Relaxed point defects in Ba3TiO5 (I4/mcm)

Each is one defect in a periodic cell, named by the atoms that it adds and removes. Nearby atoms may have rearranged, and its site needn't be the most stable one. Unless it was free, the lattice is the bulk crystal's, which may come from another functional.

Ag in place of one Ba atom (AgBa23O40Ti8, charge -1), loosely relaxed in r2SCAN:
72
Lattice="-7.3098 -7.3098 0 7.3098 -7.3098 0 0 0 11.8945" pbc="T T T"
O 0.113 -7.541 0.031
Ba 1.309 -2.345 0.028
O 3.434 -10.854 0.07
O -2.62 -6.286 1.775
O 0.909 -4.778 1.818
O -1.097 -2.723 1.809
O -4.67 -8.305 1.896
O 2.69 -8.258 1.897
O 4.741 -6.251 1.887
O 0.908 -12.177 1.954
O -1.191 -10.054 1.955
Ba 3.538 -10.875 2.794
Ba 0.089 -7.435 2.804
Ti -3.612 -7.265 2.95
Ti -0.062 -3.714 2.94
Ti -0.022 -10.997 2.964
Ba -3.649 -10.934 3.044
Ba -7.28 -7.315 3.038
Ti 3.705 -7.264 2.992
O 1.058 -9.93 3.994
O 0.996 -2.676 3.992
O -2.594 -8.271 4.065
O 4.68 -8.341 4.088
O 2.652 -6.265 4.087
O -4.6 -6.24 4.075
O -1.054 -4.672 4.111
O -0.973 -11.936 4.185
O -3.677 -10.933 5.798
O -7.276 -7.339 5.782
Ba 1.316 -12.263 5.941
Ba -1.295 -9.65 5.942
Ba -4.96 -8.617 5.938
Ba 2.358 -8.608 5.936
Ba 4.968 -6.001 5.936
Ba 1.278 -4.968 5.939
Ba -1.316 -2.381 5.944
Ba -2.352 -6.012 5.959
O 3.635 -10.937 6.15
O 0.032 -7.327 6.075
O -0.992 -11.963 7.707
O 1.016 -9.929 7.838
O -2.677 -8.341 7.799
O 4.769 -8.247 7.79
O -4.701 -6.342 7.811
O 2.702 -6.211 7.786
O -0.995 -4.674 7.771
O 1.011 -2.639 7.873
Ti -0.026 -10.986 8.902
Ba 3.554 -10.892 8.934
Ba 0.075 -7.408 8.949
Ti -3.654 -7.312 8.931
Ti 3.713 -7.251 8.884
Ti -0.036 -3.691 8.936
Ba -3.658 -10.942 8.983
Ba -7.284 -7.308 8.975
O 0.937 -12.129 9.922
O -1.179 -10.032 9.917
O 2.68 -8.295 9.918
O -4.654 -8.332 10.046
O -2.629 -6.281 10.035
O 4.695 -6.254 10.045
O 0.926 -4.756 10.062
O -1.117 -2.737 10.052
O -0.006 -0.044 11.749
O 3.612 -3.662 11.791
Ba -1.214 -12.18 11.886
Ag 1.533 -9.439 11.871
Ba -2.29 -8.674 11.882
Ba 4.916 -8.573 11.875
Ba 2.39 -6.051 11.883
Ba -5.019 -5.941 11.875
Ba -1.307 -4.964 11.862

Ag in place of one Ba atom (AgBa23O40Ti8, charge +1), loosely relaxed in r2SCAN:
72
Lattice="-7.3098 -7.3098 0 7.3098 -7.3098 0 0 0 11.8945" pbc="T T T"
Ba -1.208 -12.158 0.01
O -3.665 -10.922 0.048
Ag 1.8 -9.204 0.001
Ba -2.258 -8.678 0.009
Ba 5.056 -8.506 0.015
O 0.319 -7.767 0.004
Ba -5.017 -5.923 0.008
Ba 2.436 -5.922 0.004
Ba -1.313 -4.913 0.014
O -7.267 -7.3 0.126
O -2.605 -6.277 1.814
O 4.647 -6.288 1.845
O 0.874 -4.785 1.802
O -1.145 -2.763 1.831
O 2.609 -8.384 1.885
O -4.643 -8.323 1.869
O 0.94 -12.109 1.963
O -1.188 -10.041 1.985
Ti -0.02 -10.979 3
Ba -3.632 -10.929 2.996
Ba 3.574 -10.931 3.045
Ba 0.034 -7.385 3.03
Ba -7.265 -7.278 2.982
Ti -3.627 -7.287 2.951
Ti 3.647 -7.312 2.959
Ti -0.051 -3.704 2.953
O 1.01 -2.655 4.001
O 1.02 -9.921 4.07
O -2.635 -8.302 4.088
O 4.678 -8.301 4.073
O -4.661 -6.291 4.068
O 2.625 -6.299 4.06
O -1.007 -4.674 4.14
O -0.983 -11.986 4.171
O 3.635 -10.935 5.9
Ba -4.968 -8.625 5.949
Ba 4.945 -6.02 5.947
Ba 1.303 -12.265 5.951
Ba -1.295 -9.662 5.952
Ba 2.351 -8.597 5.962
O 0.019 -7.321 5.951
Ba -2.371 -6.021 5.953
Ba 1.288 -4.958 5.959
O 3.638 -3.649 6
Ba -1.301 -2.365 5.95
O 0.021 -0.026 6.056
O -1.003 -11.963 7.729
O -2.625 -8.296 7.832
O 4.644 -8.34 7.838
O -4.612 -6.244 7.838
O -1.054 -4.655 7.788
O 1.039 -9.944 7.863
O 2.631 -6.298 7.857
O 1.016 -2.686 7.897
Ba -7.274 -7.294 8.847
Ti -0.028 -10.997 8.92
Ba -3.625 -10.93 8.858
Ba 3.575 -10.923 8.894
Ba 0.038 -7.398 8.906
Ti -3.623 -7.276 8.96
Ti 3.651 -7.316 8.954
Ti -0.055 -3.706 8.959
O 0.903 -12.161 9.947
O -1.185 -10.05 9.937
O 2.6 -8.368 10.033
O -4.68 -8.3 10.019
O -2.602 -6.295 10.122
O 4.68 -6.307 10.058
O 0.862 -4.801 10.104
O -1.107 -2.73 10.093
O 3.263 -10.671 11.872
Ba 1.336 -2.309 11.89

Ag in place of one Ba atom (AgBa23O40Ti8, charge -3), loosely relaxed in r2SCAN:
72
Lattice="-7.3098 -7.3098 0 7.3098 -7.3098 0 0 0 11.8945" pbc="T T T"
Ba 4.87 -8.637 0.001
Ba 2.289 -6.112 0.017
Ba -1.282 -4.916 0.004
O -0.048 -0.068 0.322
O -0.086 -7.087 0.444
O -2.936 -6.017 1.831
O 1.14 -4.448 1.81
O -4.492 -8.461 1.893
O 2.828 -8.375 1.947
O 4.544 -6.102 1.897
O -1.237 -2.793 1.936
O 1.024 -12.196 2.116
O -1.367 -10.242 2.06
Ba 3.48 -10.904 2.849
Ba 0.113 -7.408 2.931
Ti -3.624 -7.261 2.947
Ti -0.043 -11.031 3.001
Ba -7.272 -7.298 2.965
Ti 3.708 -7.248 3.019
Ti -0.027 -3.675 2.961
Ba 3.586 -3.657 2.971
O -2.384 -8.07 4.011
O 0.907 -9.867 4.065
O 4.854 -8.112 4.135
O 2.533 -6.392 4.129
O -0.779 -4.888 4.082
O 0.856 -2.54 4.078
O -0.87 -12.072 4.239
O -4.738 -6.513 4.186
O 3.657 -10.931 5.53
O -3.687 -10.931 5.651
Ba -1.315 -9.641 5.943
Ba -4.971 -8.626 5.933
Ba 2.348 -8.631 5.942
Ba -2.348 -5.989 5.928
Ba -1.325 -2.365 5.906
Ba 1.318 -12.269 5.994
Ba 4.975 -5.99 5.966
Ba 1.287 -4.971 5.972
O 0.039 -0.039 6.214
O 0.04 -7.311 6.331
O -1.025 -11.819 7.609
O -2.868 -8.324 7.638
O 1.121 -10.046 7.85
O 4.558 -8.435 7.754
O 2.826 -6.113 7.763
O -1.239 -4.456 7.786
O 1.089 -2.802 7.812
O -4.416 -5.989 7.898
Ti -0.054 -10.985 8.941
Ba -3.683 -10.931 8.926
Ti -3.605 -7.258 8.916
Ti 3.724 -7.243 8.871
Ti -0.046 -3.698 8.92
Ba -0.018 -0.091 8.879
Ba 3.559 -10.819 8.993
Ba 0.07 -7.479 9.002
O -1.368 -9.938 9.646
O 0.642 -12.412 9.824
O -4.8 -8.159 9.951
O 2.622 -8.096 9.981
O -2.371 -6.57 10.048
O 4.89 -6.397 9.959
O 0.844 -4.894 9.957
O -0.844 -2.539 10.068
O -3.474 -3.705 11.52
O 3.587 -3.722 11.58
Ag 1.216 -9.78 11.657
Ba -5.067 -5.769 11.833
Ba -1.271 -12.234 11.89
Ba -2.068 -8.725 11.886
Ba 1.38 -2.289 11.88

Ag in place of one Ba atom (AgBa23O40Ti8, charge -2, atomic moments summing to 0.6 μB), relaxed in r2SCAN:
72
Lattice="-7.3098 -7.3098 0 7.3098 -7.3098 0 0 0 11.8945" pbc="T T T"
Ba -2.14 -8.682 0.014
Ba 4.913 -8.582 0.012
Ba 2.304 -6.087 -0.001
O -0.022 -0.05 0.305
O -0.093 -7.105 0.355
O -2.916 -6.047 1.841
O 1.132 -4.48 1.812
O -4.494 -8.456 1.857
O 2.8 -8.377 1.909
O 4.553 -6.12 1.873
O -1.226 -2.802 1.907
O -1.326 -10.214 2
O 1.023 -12.156 2.07
Ba 3.503 -10.91 2.88
Ba 0.102 -7.39 2.888
Ti -3.637 -7.283 2.95
Ti -0.04 -11.015 2.987
Ba -7.286 -7.29 2.967
Ti 3.693 -7.257 2.994
Ti -0.024 -3.676 2.956
Ba 3.602 -3.66 2.965
O -2.404 -8.099 4.012
O 0.904 -9.852 4.051
O 4.834 -8.133 4.103
O 2.53 -6.394 4.108
O -0.793 -4.873 4.082
O 0.863 -2.533 4.061
O -0.89 -12.053 4.21
O -4.759 -6.519 4.163
O -3.684 -10.932 5.648
O 3.649 -10.94 5.566
Ba -1.317 -9.639 5.919
Ba -4.977 -8.629 5.94
Ba 2.334 -8.624 5.941
Ba -2.337 -5.994 5.929
Ba 4.96 -5.995 5.943
Ba -1.323 -2.362 5.904
Ba 1.314 -12.275 5.953
Ba 1.29 -4.97 5.975
O 0.019 -0.027 6.211
O 0.03 -7.314 6.338
O -1.072 -11.834 7.642
O -2.843 -8.389 7.709
O 1.144 -10.064 7.844
O 4.547 -8.434 7.766
O -4.464 -6.061 7.843
O 2.829 -6.112 7.792
O -1.222 -4.463 7.789
O 1.1 -2.781 7.826
Ti -0.042 -11.002 8.888
Ba -3.643 -10.928 8.93
Ti -3.637 -7.279 8.912
Ti 3.704 -7.264 8.89
Ti -0.042 -3.68 8.922
Ba -0.013 -0.056 8.886
Ba 3.584 -10.87 8.967
Ba 0.043 -7.44 9.01
O -1.204 -9.938 9.782
O 0.725 -12.308 9.882
O -4.812 -8.159 9.984
O 2.582 -8.139 9.988
O -2.454 -6.502 10.046
O 4.869 -6.416 9.991
O 0.83 -4.861 9.988
O -0.89 -2.544 10.065
O 3.648 -10.942 11.587
O 3.611 -3.692 11.574
Ag 1.535 -9.799 11.786
Ba -1.254 -12.2 11.884
Ba -5.048 -5.907 11.859
Ba -1.35 -4.914 11.891
Ba 1.36 -2.33 11.877

Ag in place of one Ba atom (AgBa23O40Ti8, atomic moments summing to 0.9 μB), loosely relaxed in r2SCAN:
72
Lattice="-7.3098 -7.3098 0 7.3098 -7.3098 0 0 0 11.8945" pbc="T T T"
Ba -5.039 -5.929 0.005
Ba -1.287 -4.965 0
Ba 1.337 -2.318 -0.001
Ba 4.995 -8.551 0.055
O 0.219 -7.651 0.184
O 0.017 -0.027 0.33
O -2.734 -6.192 1.784
O 4.528 -6.141 1.83
O 1.016 -4.624 1.756
O -1.276 -10.135 1.924
O -4.487 -8.473 1.873
O 2.742 -8.415 1.894
O -1.257 -2.883 1.871
O 1.018 -12.007 1.977
Ba 3.523 -10.941 2.924
Ba 0.085 -7.372 2.926
Ti -3.595 -7.312 2.946
Ti -0.04 -3.713 2.944
Ba 0.05 -14.561 3.012
Ti -0.053 -10.949 2.98
Ti 3.666 -7.269 2.964
Ba 3.625 -3.653 3.017
O 0.898 -2.565 4.003
O 0.888 -9.803 4.055
O -2.45 -8.165 4.063
O 4.822 -8.139 4.055
O -4.723 -6.438 4.076
O 2.543 -6.376 4.083
O -0.816 -4.864 4.103
O -0.92 -12.023 4.163
O 3.648 -10.934 5.599
O -3.679 -10.937 5.708
Ba 1.321 -12.264 5.932
Ba -4.965 -8.625 5.945
Ba 2.36 -8.612 5.943
Ba -2.345 -6 5.943
Ba 4.966 -5.996 5.945
Ba -1.317 -2.369 5.896
Ba -1.307 -9.647 5.955
Ba 1.296 -4.968 5.993
O 0.027 -0.026 6.182
O 0.037 -7.319 6.284
O -1.061 -11.88 7.723
O 1.163 -10.074 7.828
O -2.774 -8.373 7.817
O 4.589 -8.43 7.807
O -4.516 -6.113 7.821
O 2.829 -6.145 7.829
O -1.201 -4.48 7.784
O 1.085 -2.751 7.887
Ti 0.016 -11.015 8.904
Ba -3.596 -10.913 8.867
Ti 3.697 -7.301 8.921
Ti -3.658 -7.25 8.943
Ti -0.057 -3.698 8.946
Ba 0.002 -0.032 8.876
Ba 3.594 -10.886 8.958
Ba 0.025 -7.44 8.963
O -1.035 -9.945 9.915
O 0.828 -12.243 9.955
O 2.547 -8.221 9.992
O -4.815 -8.147 10.016
O 0.784 -4.912 10.014
O -2.546 -6.376 10.104
O 4.825 -6.44 10.057
O -0.973 -2.652 10.138
O 3.632 -3.638 11.549
O 3.293 -10.74 11.704
Ba 2.421 -5.97 11.833
Ba -1.208 -12.175 11.89
Ag 1.687 -9.268 11.89
Ba -2.274 -8.689 11.882

One interstitial F atom (Ba24FO40Ti8, charge +1), loosely relaxed in r2SCAN:
73
Lattice="-7.3098 -7.3098 0 7.3098 -7.3098 0 0 0 11.8945" pbc="T T T"
Ba 4.904 -8.724 0.032
Ba -2.361 -8.637 0.038
Ba 2.333 -6.074 0.04
Ba -4.91 -5.997 0.043
Ba 1.362 -2.455 0.016
Ba -1.411 -12.265 0.064
Ba 1.276 -9.643 0.101
Ba -1.289 -5.007 0.053
O -0.026 -7.347 0.329
F -0.009 -0.071 0.378
O 1.059 -11.958 1.872
O -1.159 -10.122 1.893
O -4.612 -8.45 1.875
O 2.779 -8.476 1.896
O -2.804 -6.22 1.886
O 4.574 -6.244 1.897
O 1.131 -4.577 1.886
O -1.075 -2.729 1.891
Ti -0.03 -11.026 2.998
Ti -3.695 -7.349 2.999
Ba -0.025 -7.342 3.023
Ti 3.652 -7.344 3.013
Ba -3.67 -3.696 3.008
Ti 0.009 -3.677 2.999
Ba 3.635 -3.691 3.029
Ba -0.02 -0.051 3.176
O -0.924 -12.13 4.125
O 0.894 -9.891 4.073
O -2.563 -8.25 4.092
O 4.758 -8.25 4.13
O -4.804 -6.453 4.123
O 2.516 -6.447 4.108
O -0.928 -4.798 4.084
O 0.904 -2.581 4.132
O -3.677 -3.696 5.723
O 3.62 -3.691 5.696
Ba -1.342 -2.441 5.939
Ba 1.292 -12.303 5.984
Ba -1.322 -9.693 5.959
Ba -4.946 -8.676 5.976
Ba 2.325 -8.657 5.974
Ba -2.373 -6.058 5.969
Ba 4.917 -6.028 5.981
Ba 1.286 -5.009 5.973
O -0.021 -0.066 6.11
O -0.017 -7.342 6.214
O -1.229 -11.807 7.786
O 0.998 -10.092 7.788
O 4.573 -8.466 7.849
O -1.126 -4.639 7.846
O -2.786 -8.455 7.869
O -4.58 -6.196 7.863
O 2.763 -6.219 7.851
O 1.086 -2.804 7.856
Ba -0.078 -0.285 8.738
Ti -0.055 -11.025 8.931
Ba -0.023 -7.388 8.901
Ba -3.589 -3.668 8.939
Ba 3.644 -3.691 8.93
Ti 3.648 -7.351 8.963
Ti -3.694 -7.329 8.974
Ti 0.002 -3.762 8.961
O 0.368 -12.678 9.943
O 2.515 -8.275 10.042
O -0.932 -9.949 10.071
O -4.843 -8.216 10.078
O 4.788 -6.516 10.103
O -2.565 -6.445 10.095
O 0.917 -4.873 10.059
O -0.888 -2.634 10.083
O 1.417 -11.662 10.189
O 3.633 -3.701 11.648
O -3.61 -3.68 11.731

V in place of one Ti atom (Ba24O40Ti7V, charge -1, atomic moments summing to 1.8 μB), loosely relaxed in r2SCAN:
72
Lattice="-7.3098 -7.3098 0 7.3098 -7.3098 0 0 0 11.8945" pbc="T T T"
Ba -1.287 -12.258 0.025
Ba 1.298 -9.681 0.025
Ba -2.323 -8.644 0.019
Ba 4.984 -8.624 0.018
Ba -4.977 -5.996 0.019
Ba 2.336 -6.015 0.015
Ba -1.302 -4.969 0.01
Ba 1.312 -2.349 0.01
O 3.626 -3.679 0.275
O -3.619 -3.646 0.277
O 0.925 -12.079 1.795
O -0.914 -9.864 1.792
O -4.778 -8.21 1.87
O 2.531 -8.208 1.863
O -2.52 -6.422 1.871
O 4.79 -6.424 1.864
O 0.836 -4.836 1.865
O -0.825 -2.484 1.867
Ba 0.014 -14.522 3.001
Ba -3.549 -10.983 2.962
V 0.006 -10.97 2.989
Ba 3.565 -10.961 2.964
Ba 0.002 -7.417 3.001
Ti -3.649 -7.316 2.977
Ti 3.66 -7.315 2.979
Ti 0.006 -3.661 2.979
O 4.543 -8.454 4.085
O -2.75 -8.439 4.093
O -4.547 -6.194 4.095
O 2.779 -6.178 4.087
O -1.168 -4.497 4.091
O 1.183 -2.829 4.09
O -1.107 -11.897 4.172
O 1.12 -10.048 4.173
O -0.009 -7.284 5.686
O 0.018 -0.042 5.687
Ba 1.299 -12.269 5.939
Ba -1.29 -9.679 5.941
Ba -4.954 -8.636 5.946
Ba 2.346 -8.634 5.94
Ba -2.344 -5.994 5.948
Ba 4.974 -5.996 5.942
Ba 1.324 -4.976 5.943
Ba -1.314 -2.352 5.942
O -3.651 -3.666 6.277
O 3.658 -3.659 6.278
O -0.873 -12.125 7.827
O 0.883 -9.823 7.823
O -2.509 -8.193 7.815
O 4.798 -8.213 7.833
O -4.792 -6.44 7.815
O 2.526 -6.422 7.833
O -0.887 -4.79 7.817
O 0.897 -2.535 7.814
Ti 0.005 -10.972 8.921
Ti -3.651 -7.316 8.924
Ba 0.004 -7.311 8.932
Ti 3.661 -7.317 8.932
Ba -3.643 -3.654 8.92
Ti 0.005 -3.661 8.924
Ba 3.658 -3.672 8.922
Ba 0.011 -0.016 8.934
O 1.155 -11.846 10.024
O -1.143 -10.097 10.022
O -4.537 -8.463 10.02
O 2.771 -8.45 10.039
O -2.764 -6.171 10.022
O 4.551 -6.187 10.041
O 1.134 -4.554 10.031
O -1.123 -2.768 10.032
O 0 -7.315 11.577
O 0.008 -0.007 11.578

V in place of one Ti atom (Ba24O40Ti7V, charge -3, atomic moments summing to 2.9 μB), loosely relaxed in r2SCAN:
72
Lattice="-7.3098 -7.3098 0 7.3098 -7.3098 0 0 0 11.8945" pbc="T T T"
Ba -1.275 -12.253 0.026
Ba 1.27 -9.673 0.021
Ba 4.955 -8.632 0.02
Ba 2.36 -5.982 0.029
Ba -1.302 -4.95 0.014
Ba 1.302 -2.36 0.003
O 0.023 -7.251 0.304
O -0.021 -0.051 0.309
O 1.083 -11.896 1.687
O -1.078 -10.027 1.69
O -4.509 -8.467 1.848
O -2.805 -6.152 1.847
O 2.775 -8.451 1.868
O 4.538 -6.166 1.875
O 1.211 -4.432 1.852
O -1.213 -2.869 1.852
Ba -0.022 -14.475 2.971
V 0.003 -10.965 2.974
Ba 3.501 -10.981 2.972
Ba -3.498 -10.942 2.974
Ba 0.02 -7.471 2.96
Ti -3.654 -7.31 2.957
Ti 3.656 -7.311 2.987
Ti -0.002 -3.651 2.974
O -2.509 -8.192 4.071
O 4.81 -8.172 4.094
O 2.5 -6.463 4.1
O -4.798 -6.431 4.073
O -0.785 -4.857 4.102
O 0.78 -2.44 4.097
O -0.934 -12.044 4.258
O 0.939 -9.885 4.259
O -3.6 -3.679 5.635
O 3.607 -3.632 5.63
Ba 1.293 -12.239 5.923
Ba -1.286 -9.688 5.927
Ba -4.976 -8.602 5.925
Ba -2.335 -6.017 5.92
Ba 4.958 -6.006 5.948
Ba 1.303 -4.958 5.933
Ba -1.3 -2.351 5.944
Ba 2.358 -8.623 5.959
O -0.007 -14.61 6.305
O 0.01 -7.323 6.293
O -1.174 -11.811 7.816
O 1.18 -10.128 7.819
O -2.806 -8.475 7.797
O 4.519 -8.473 7.839
O -4.51 -6.149 7.802
O 2.795 -6.144 7.833
O -1.116 -4.548 7.78
O 1.123 -2.775 7.775
Ti -0.001 -10.965 8.919
Ti -3.653 -7.311 8.901
Ba 0.01 -7.283 8.917
Ti 3.655 -7.308 8.941
Ba -3.632 -3.673 8.902
Ti 0.002 -3.657 8.92
Ba 3.637 -3.645 8.921
Ba -0.012 -0.015 8.929
O 0.841 -12.138 10.026
O -0.847 -9.789 10.018
O -4.809 -8.173 10.017
O 2.489 -8.148 10.048
O 4.819 -6.456 10.043
O -2.493 -6.439 10.007
O 0.888 -4.778 10.06
O -0.886 -2.537 10.06
O -3.642 -10.957 11.541
O 3.645 -10.967 11.528
Ba -2.341 -8.608 11.888
Ba -4.962 -6.009 11.891

V in place of one Ti atom (Ba24O40Ti7V, charge -2, atomic moments summing to 2.4 μB), loosely relaxed in r2SCAN:
72
Lattice="-7.3098 -7.3098 0 7.3098 -7.3098 0 0 0 11.8945" pbc="T T T"
Ba -1.285 -12.242 0.034
Ba 1.293 -9.698 0.028
Ba -2.342 -8.632 0.003
Ba 4.991 -8.62 0.028
Ba -4.952 -5.999 0.01
Ba 2.33 -6.018 0.026
Ba -1.312 -4.977 0.017
Ba 1.319 -2.348 0.018
O 3.6 -3.684 0.318
O -3.59 -3.641 0.32
O 0.946 -12.05 1.708
O -0.933 -9.889 1.705
O -4.802 -8.18 1.865
O 2.518 -8.185 1.867
O -2.491 -6.457 1.865
O 4.797 -6.447 1.865
O 0.776 -4.879 1.868
O -0.768 -2.445 1.873
Ba 0.021 -14.467 2.976
Ba -3.485 -10.986 2.976
V 0.007 -10.968 2.981
Ba 3.497 -10.954 2.976
Ba -0.01 -7.482 2.984
Ti -3.648 -7.316 2.964
Ti 3.658 -7.315 2.993
Ti 0.005 -3.663 2.982
O 4.508 -8.479 4.092
O -2.766 -8.449 4.088
O -4.527 -6.183 4.088
O 2.807 -6.152 4.092
O -1.208 -4.44 4.094
O 1.223 -2.889 4.09
O -1.078 -11.905 4.253
O 1.093 -10.034 4.255
O -0.008 -7.256 5.644
O 0.02 -0.071 5.632
Ba 1.282 -12.265 5.93
Ba -1.27 -9.684 5.935
Ba -4.946 -8.635 5.933
Ba -2.352 -5.996 5.933
Ba 4.978 -6.012 5.95
Ba 1.329 -4.979 5.94
Ba -1.316 -2.347 5.938
Ba 2.347 -8.62 5.959
O -3.645 -3.656 6.307
O 3.657 -3.669 6.306
O -0.856 -12.133 7.822
O 0.872 -9.813 7.826
O -2.492 -8.155 7.801
O 4.819 -8.189 7.84
O -4.813 -6.471 7.807
O 2.503 -6.442 7.846
O -0.864 -4.805 7.816
O 0.871 -2.519 7.81
Ti 0.004 -10.972 8.928
Ba 3.651 -10.963 8.937
Ba -7.298 -7.308 8.922
Ti -3.652 -7.318 8.916
Ba -0.001 -7.322 8.914
Ti 3.662 -7.317 8.941
Ti 0.005 -3.66 8.926
Ba 3.669 -3.677 8.933
O 1.163 -11.838 10.03
O -1.159 -10.112 10.028
O -4.514 -8.487 10.011
O -2.791 -6.15 10.014
O 1.149 -4.53 10.036
O -1.137 -2.792 10.039
O 2.811 -8.468 10.055
O 4.519 -6.168 10.054
O -0.008 -7.31 11.54
O -7.29 -7.322 11.552

V in place of one Ti atom (Ba24O40Ti7V, atomic moments summing to 0.9 μB), loosely relaxed in r2SCAN:
72
Lattice="-7.3098 -7.3098 0 7.3098 -7.3098 0 0 0 11.8945" pbc="T T T"
Ba -1.307 -12.275 0.011
Ba 1.32 -9.669 0.012
Ba -2.343 -8.637 0.013
Ba 4.974 -8.622 0.011
Ba -4.951 -6 0.004
Ba 2.346 -6.011 0.01
Ba -1.299 -4.962 0.003
Ba 1.308 -2.36 0.005
O 3.644 -3.672 0.269
O -3.632 -3.649 0.264
O 0.942 -12.018 1.854
O -0.918 -9.942 1.861
O -4.775 -8.211 1.859
O 2.526 -8.21 1.883
O -2.525 -6.417 1.861
O 4.794 -6.418 1.883
O 0.882 -4.808 1.871
O -0.871 -2.515 1.872
Ba -3.625 -10.973 2.969
V 0.014 -10.983 2.987
Ba 3.642 -10.97 2.965
Ba -7.295 -7.299 2.977
Ti -3.65 -7.315 2.968
Ba -0.007 -7.336 2.974
Ti 3.661 -7.316 2.989
Ti 0.006 -3.663 2.978
O -1.095 -11.833 4.116
O 1.118 -10.124 4.114
O 4.543 -8.453 4.095
O -2.747 -8.442 4.071
O -4.552 -6.193 4.076
O 2.778 -6.179 4.094
O -1.133 -4.548 4.084
O 1.144 -2.774 4.082
O 0.009 -7.305 5.654
O 0 -0.019 5.659
Ba -1.294 -9.657 5.945
Ba -4.962 -8.628 5.95
Ba 2.342 -8.628 5.948
Ba 4.977 -6.005 5.95
Ba 1.316 -4.961 5.948
Ba -1.303 -2.362 5.949
Ba 1.305 -12.289 5.955
Ba -2.34 -6.003 5.951
O -3.642 -10.967 6.227
O -3.657 -3.664 6.233
O -0.884 -12.11 7.825
O 0.887 -9.829 7.823
O -2.51 -8.2 7.818
O 4.79 -8.211 7.816
O -4.787 -6.436 7.822
O 2.529 -6.422 7.817
O -0.898 -4.785 7.822
O 0.906 -2.536 7.82
Ti 0.004 -10.97 8.928
Ti -3.648 -7.319 8.928
Ti 3.66 -7.316 8.924
Ba -3.654 -3.656 8.923
Ti 0.005 -3.661 8.927
Ba 3.662 -3.661 8.917
Ba 0.001 -7.312 8.955
Ba 0.005 -0.009 8.95
O 1.137 -11.858 10.037
O -1.128 -10.083 10.039
O -4.536 -8.449 10.042
O 2.76 -8.438 10.036
O -2.761 -6.186 10.04
O 4.556 -6.192 10.036
O 1.124 -4.571 10.033
O -1.113 -2.749 10.033
O -7.296 -7.302 11.643
O -0.004 -7.331 11.649

V in place of one Ti atom (Ba24O40Ti7V, charge +1), relaxed in HSE06:
72
Lattice="-7.3098 -7.3098 0 7.3098 -7.3098 0 0 0 11.8945" pbc="T T T"
O 0.007 -14.603 0.031
O -3.637 -10.956 0.034
O 3.642 -10.973 0.028
Ba 4.972 -8.625 0.002
O -0.005 -7.328 0.031
Ba 2.338 -5.991 0.003
O 0.966 -11.932 1.945
O -4.67 -8.323 1.864
O 2.638 -8.326 1.887
O -2.642 -6.294 1.862
O 4.677 -6.289 1.893
O 1.015 -4.67 1.879
O -1.018 -2.639 1.878
O -0.962 -9.999 1.951
V 0.005 -10.965 2.972
Ti -3.655 -7.309 2.964
Ti 3.656 -7.309 2.981
Ba 0 -7.24 2.972
Ba -3.59 -3.652 2.975
Ti -0.001 -3.654 2.973
Ba 3.588 -3.654 2.974
Ba 0 -0.069 2.976
O -0.958 -11.93 4
O 0.973 -10.001 3.994
O -2.635 -8.328 4.055
O 4.669 -8.323 4.083
O -4.673 -6.29 4.057
O 2.64 -6.295 4.081
O -1.017 -4.67 4.067
O 1.016 -2.639 4.067
O -0.004 -14.602 5.919
O -3.638 -10.974 5.912
O 3.642 -10.958 5.918
Ba -4.971 -8.628 5.942
O 0.009 -7.328 5.912
Ba -2.335 -5.994 5.944
Ba 1.337 -12.295 5.965
Ba -1.335 -9.63 5.963
Ba 2.351 -8.618 5.958
Ba 4.963 -6.005 5.957
Ba 1.313 -4.969 5.953
Ba -1.314 -2.339 5.951
O -1.013 -11.976 7.813
O 1.01 -9.95 7.813
O -2.641 -8.325 7.818
O 4.664 -8.317 7.808
O -4.668 -6.299 7.819
O 2.648 -6.302 7.807
O -1.014 -4.669 7.82
O 1.016 -2.64 7.819
Ti 0 -10.964 8.919
Ti -3.654 -7.311 8.921
Ba -0.001 -7.303 8.922
Ti 3.655 -7.309 8.919
Ba -3.653 -3.654 8.919
Ti 0.001 -3.655 8.92
Ba 3.652 -3.654 8.924
Ba 0 -0.005 8.924
O 1.012 -11.976 10.025
O -1.011 -9.951 10.027
O -4.66 -8.32 10.033
O 2.64 -8.322 10.02
O -2.646 -6.303 10.032
O 4.667 -6.295 10.021
O 1.017 -4.669 10.02
O -1.015 -2.64 10.02
Ba -1.334 -12.298 11.875
Ba 1.337 -9.633 11.877
Ba -2.347 -8.616 11.883
Ba -4.964 -6.003 11.879
Ba -1.31 -4.971 11.886
Ba 1.315 -2.341 11.887
